Relaxed crystal structures

Hf3TiO8 (I-42m), relaxed in HSE06:
{"group": "I-42m", "cell": {"a": 5.011, "c": 10.397}, "sites": [["Hf", "2a", 0, 0, 0], ["Hf", "4d", 0, 0.5, 0.25], ["Ti", "2b", 0, 0, 0.5], ["O", "8i", 0.2069, 0.2069, 0.1572], ["O", "8i", 0.2225, 0.2225, 0.4085]]}
